Relaxed structures from a DFT study of acetic acid adsorbed on Si(100)-(2×1), with one F on each dimer atom

They can include metastable forms and reference structures, such as a clean host or a free molecule. Learned potentials proposed many of the starting structures, and made any amorphous part.

A slab (C2F8H20O2Si56), relaxed in r2SCAN+rVV10 with the first 32 atoms held:
88
Lattice="10.8715 0 0 0 10.8715 0 0 0 31" pbc="T T F"
H 0.805 0.805 5.004
H 6.24 0.804 5
H 1.912 1.912 5.004
H 7.35 1.914 5
H 3.523 3.523 5.004
H 8.957 3.522 5
H 4.63 4.63 5.004
H 10.068 4.632 5
H 0.804 6.24 5
H 6.241 6.241 5.004
H 7.348 7.348 5.004
H 1.914 7.35 5
H 3.522 8.957 5
H 8.959 8.959 5.004
H 4.632 10.068 5
H 10.066 10.066 5.004
Si 0 0 5.927
Si 5.436 0 5.927
Si 2.718 2.718 5.927
Si 8.154 2.718 5.927
Si 0 5.436 5.927
Si 5.436 5.436 5.927
Si 2.718 8.154 5.927
Si 8.154 8.154 5.927
Si 4.077 1.359 7.286
Si 9.513 1.359 7.286
Si 1.359 4.077 7.286
Si 6.795 4.077 7.286
Si 4.077 6.795 7.286
Si 9.513 6.795 7.286
Si 1.359 9.513 7.286
Si 6.795 9.513 7.286
Si 8.138 0.018 8.643
Si 5.454 2.702 8.642
Si 10.854 2.737 8.642
Si 8.173 5.418 8.641
Si 2.698 5.458 8.645
Si 0.022 8.134 8.645
Si 5.414 8.171 8.642
Si 2.736 10.85 8.642
Si 1.356 1.354 9.93
Si 4.08 4.084 9.934
Si 6.79 6.792 9.93
Si 9.52 9.516 9.934
Si 6.797 1.361 10.062
Si 9.521 4.085 10.063
Si 1.363 6.799 10.076
Si 4.061 9.496 10.067
Si 2.715 2.72 11.248
Si 8.156 8.15 11.248
Si 5.426 5.45 11.272
Si 0.014 10.862 11.272
Si 8.162 2.726 11.445
Si 5.426 10.862 11.43
Si 0.005 5.441 11.466
Si 2.711 8.147 11.49
Si 9.571 1.317 12.713
Si 4.021 1.4 12.696
Si 1.421 4.021 12.731
Si 6.753 4.135 12.713
Si 9.457 6.857 12.731
Si 6.836 9.457 12.697
Si 4.119 6.736 12.771
Si 1.3 9.554 12.771
Si 2.224 0.506 13.923
Si 0.507 2.215 13.928
Si 4.961 3.185 13.893
Si 3.256 4.882 13.932
Si 7.65 5.943 13.928
Si 5.941 7.659 13.924
Si 10.319 8.691 13.933
Si 8.621 10.396 13.893
O 2.475 7.911 15.053
F 2.659 0.16 15.437
F 0.122 2.605 15.436
F 5.342 2.785 15.4
F 8.041 5.557 15.437
F 5.595 8.093 15.437
F 8.221 10.778 15.4
F 2.946 5.096 15.493
F 10.533 8.38 15.494
C 2.448 7.885 16.275
H 3.763 9.211 16.422
H 0.952 6.382 16.504
O 3.226 8.668 17.018
C 1.582 7.012 17.12
H 2.215 6.397 17.761
H 0.968 7.64 17.766

A slab (C2F8H20O2Si56), relaxed in r2SCAN+rVV10 with the first 32 atoms held:
88
Lattice="10.8715 0 0 0 10.8715 0 0 0 31" pbc="T T F"
H 0.805 0.805 5.004
H 6.24 0.804 5
H 1.912 1.912 5.004
H 7.35 1.914 5
H 3.523 3.523 5.004
H 8.957 3.522 5
H 4.63 4.63 5.004
H 10.068 4.632 5
H 0.804 6.24 5
H 6.241 6.241 5.004
H 7.348 7.348 5.004
H 1.914 7.35 5
H 3.522 8.957 5
H 8.959 8.959 5.004
H 4.632 10.068 5
H 10.066 10.066 5.004
Si 0 0 5.927
Si 5.436 0 5.927
Si 2.718 2.718 5.927
Si 8.154 2.718 5.927
Si 0 5.436 5.927
Si 5.436 5.436 5.927
Si 2.718 8.154 5.927
Si 8.154 8.154 5.927
Si 4.077 1.359 7.286
Si 9.513 1.359 7.286
Si 1.359 4.077 7.286
Si 6.795 4.077 7.286
Si 4.077 6.795 7.286
Si 9.513 6.795 7.286
Si 1.359 9.513 7.286
Si 6.795 9.513 7.286
Si 8.129 0.021 8.642
Si 5.451 2.698 8.645
Si 10.857 2.737 8.644
Si 8.179 5.415 8.641
Si 2.699 5.451 8.643
Si 0.02 8.13 8.642
Si 5.416 8.178 8.642
Si 2.737 10.857 8.644
Si 1.365 1.366 9.939
Si 4.071 4.07 9.939
Si 6.8 6.797 9.921
Si 9.508 9.511 9.921
Si 6.789 1.359 10.071
Si 9.519 4.076 10.07
Si 1.359 6.786 10.068
Si 4.079 9.521 10.068
Si 5.444 5.436 11.24
Si 10.867 10.868 11.24
Si 2.718 2.718 11.292
Si 8.154 8.154 11.255
Si 2.717 8.155 11.443
Si 5.426 0.012 11.476
Si 8.155 2.717 11.452
Si 0.01 5.424 11.474
Si 9.571 1.3 12.71
Si 6.742 4.135 12.712
Si 4.138 6.742 12.695
Si 9.461 6.849 12.723
Si 6.848 9.459 12.726
Si 1.304 9.572 12.7
Si 4.02 1.421 12.776
Si 1.41 4.011 12.778
Si 3.244 4.949 13.924
Si 7.651 5.938 13.916
Si 5.936 7.646 13.913
Si 10.378 8.66 13.91
Si 8.663 10.367 13.915
Si 2.206 0.479 13.953
Si 0.487 2.184 13.961
Si 4.954 3.241 13.955
F 10.818 2.539 15.434
F 5.463 2.897 15.438
F 2.895 5.546 15.399
F 8.031 5.553 15.427
F 5.536 8.018 15.423
F 10.772 8.281 15.421
F 2.578 10.756 15.399
F 8.29 10.753 15.428
O 2.685 2.714 15.731
C 2.558 2.782 16.95
H 2.716 4.645 16.935
H 1.417 1.112 17.539
O 2.599 3.936 17.596
H 3.148 0.893 17.685
C 2.341 1.607 17.838
H 2.284 1.908 18.88

A slab (C2F8H20O2Si56), relaxed in r2SCAN+rVV10 with the first 32 atoms held:
88
Lattice="10.8715 0 0 0 10.8715 0 0 0 31" pbc="T T F"
H 0.805 0.805 5.004
H 6.24 0.804 5
H 1.912 1.912 5.004
H 7.35 1.914 5
H 3.523 3.523 5.004
H 8.957 3.522 5
H 4.63 4.63 5.004
H 10.068 4.632 5
H 0.804 6.24 5
H 6.241 6.241 5.004
H 7.348 7.348 5.004
H 1.914 7.35 5
H 3.522 8.957 5
H 8.959 8.959 5.004
H 4.632 10.068 5
H 10.066 10.066 5.004
Si 0 0 5.927
Si 5.436 0 5.927
Si 2.718 2.718 5.927
Si 8.154 2.718 5.927
Si 0 5.436 5.927
Si 5.436 5.436 5.927
Si 2.718 8.154 5.927
Si 8.154 8.154 5.927
Si 4.077 1.359 7.286
Si 9.513 1.359 7.286
Si 1.359 4.077 7.286
Si 6.795 4.077 7.286
Si 4.077 6.795 7.286
Si 9.513 6.795 7.286
Si 1.359 9.513 7.286
Si 6.795 9.513 7.286
Si 8.128 0.021 8.642
Si 5.451 2.699 8.644
Si 10.856 2.738 8.644
Si 8.179 5.415 8.641
Si 2.699 5.451 8.643
Si 0.02 8.129 8.642
Si 5.416 8.178 8.642
Si 2.737 10.858 8.644
Si 1.365 1.366 9.939
Si 4.07 4.071 9.939
Si 6.799 6.798 9.92
Si 9.508 9.51 9.92
Si 6.787 1.359 10.071
Si 9.518 4.077 10.07
Si 1.358 6.787 10.068
Si 4.078 9.522 10.068
Si 5.444 5.436 11.24
Si 10.866 10.868 11.239
Si 2.716 2.72 11.293
Si 8.152 8.155 11.255
Si 2.716 8.156 11.443
Si 5.424 0.013 11.476
Si 8.153 2.718 11.451
Si 0.009 5.425 11.474
Si 9.568 1.299 12.705
Si 6.741 4.134 12.713
Si 4.137 6.742 12.694
Si 9.459 6.85 12.723
Si 6.846 9.46 12.726
Si 1.303 9.572 12.701
Si 4.017 1.422 12.777
Si 1.409 4.014 12.78
Si 3.244 4.951 13.925
Si 7.649 5.939 13.916
Si 5.934 7.646 13.913
Si 10.375 8.661 13.91
Si 8.661 10.369 13.914
Si 2.2 0.482 13.954
Si 0.481 2.186 13.957
Si 4.951 3.242 13.955
F 10.797 2.542 15.425
F 5.452 2.902 15.441
F 2.908 5.545 15.405
F 8.028 5.554 15.428
F 5.535 8.018 15.424
F 10.769 8.283 15.422
F 2.576 10.766 15.401
F 8.289 10.757 15.428
O 2.663 2.722 15.728
C 2.503 2.793 16.943
H 2.837 4.632 16.952
H 1.196 1.218 17.442
O 2.643 3.932 17.603
H 2.891 0.866 17.709
C 2.132 1.641 17.809
H 2.027 1.944 18.846

A slab (F8H16Si56), relaxed in r2SCAN+rVV10 with the first 32 atoms held:
80
Lattice="10.8715 0 0 0 10.8715 0 0 0 27" pbc="T T F"
H 0.805 0.805 5.004
H 6.24 0.804 5
H 1.912 1.912 5.004
H 7.35 1.914 5
H 3.523 3.523 5.004
H 8.957 3.522 5
H 4.63 4.63 5.004
H 10.068 4.632 5
H 0.804 6.24 5
H 6.241 6.241 5.004
H 7.348 7.348 5.004
H 1.914 7.35 5
H 3.522 8.957 5
H 8.959 8.959 5.004
H 4.632 10.068 5
H 10.066 10.066 5.004
Si 0 0 5.927
Si 5.436 0 5.927
Si 2.718 2.718 5.927
Si 8.154 2.718 5.927
Si 0 5.436 5.927
Si 5.436 5.436 5.927
Si 2.718 8.154 5.927
Si 8.154 8.154 5.927
Si 4.077 1.359 7.286
Si 9.513 1.359 7.286
Si 1.359 4.077 7.286
Si 6.795 4.077 7.286
Si 4.077 6.795 7.286
Si 9.513 6.795 7.286
Si 1.359 9.513 7.286
Si 6.795 9.513 7.286
Si 8.134 0.02 8.643
Si 5.456 2.698 8.643
Si 10.852 2.738 8.643
Si 8.174 5.416 8.643
Si 2.699 5.456 8.643
Si 0.02 8.134 8.643
Si 5.416 8.174 8.643
Si 2.738 10.852 8.643
Si 1.359 1.359 9.93
Si 4.077 4.077 9.931
Si 6.795 6.795 9.931
Si 9.513 9.513 9.93
Si 6.795 1.359 10.069
Si 9.512 4.077 10.069
Si 1.36 6.795 10.069
Si 4.077 9.513 10.069
Si 0 0 11.257
Si 2.718 2.718 11.257
Si 5.436 5.436 11.258
Si 8.154 8.154 11.257
Si 5.436 0 11.46
Si 8.154 2.718 11.46
Si 0 5.436 11.46
Si 2.718 8.154 11.46
Si 9.569 1.303 12.727
Si 4.021 1.415 12.727
Si 1.415 4.021 12.727
Si 6.739 4.133 12.728
Si 4.133 6.739 12.727
Si 9.457 6.851 12.727
Si 6.851 9.457 12.727
Si 1.303 9.569 12.727
Si 2.215 0.503 13.931
Si 0.503 2.216 13.93
Si 4.933 3.221 13.931
Si 3.221 4.933 13.931
Si 7.651 5.939 13.931
Si 5.939 7.651 13.931
Si 10.369 8.657 13.931
Si 8.657 10.369 13.931
F 2.604 0.113 15.434
F 0.112 2.606 15.434
F 5.322 2.83 15.434
F 2.829 5.323 15.433
F 8.042 5.55 15.433
F 5.55 8.041 15.434
F 10.76 8.267 15.434
F 8.268 10.76 15.434
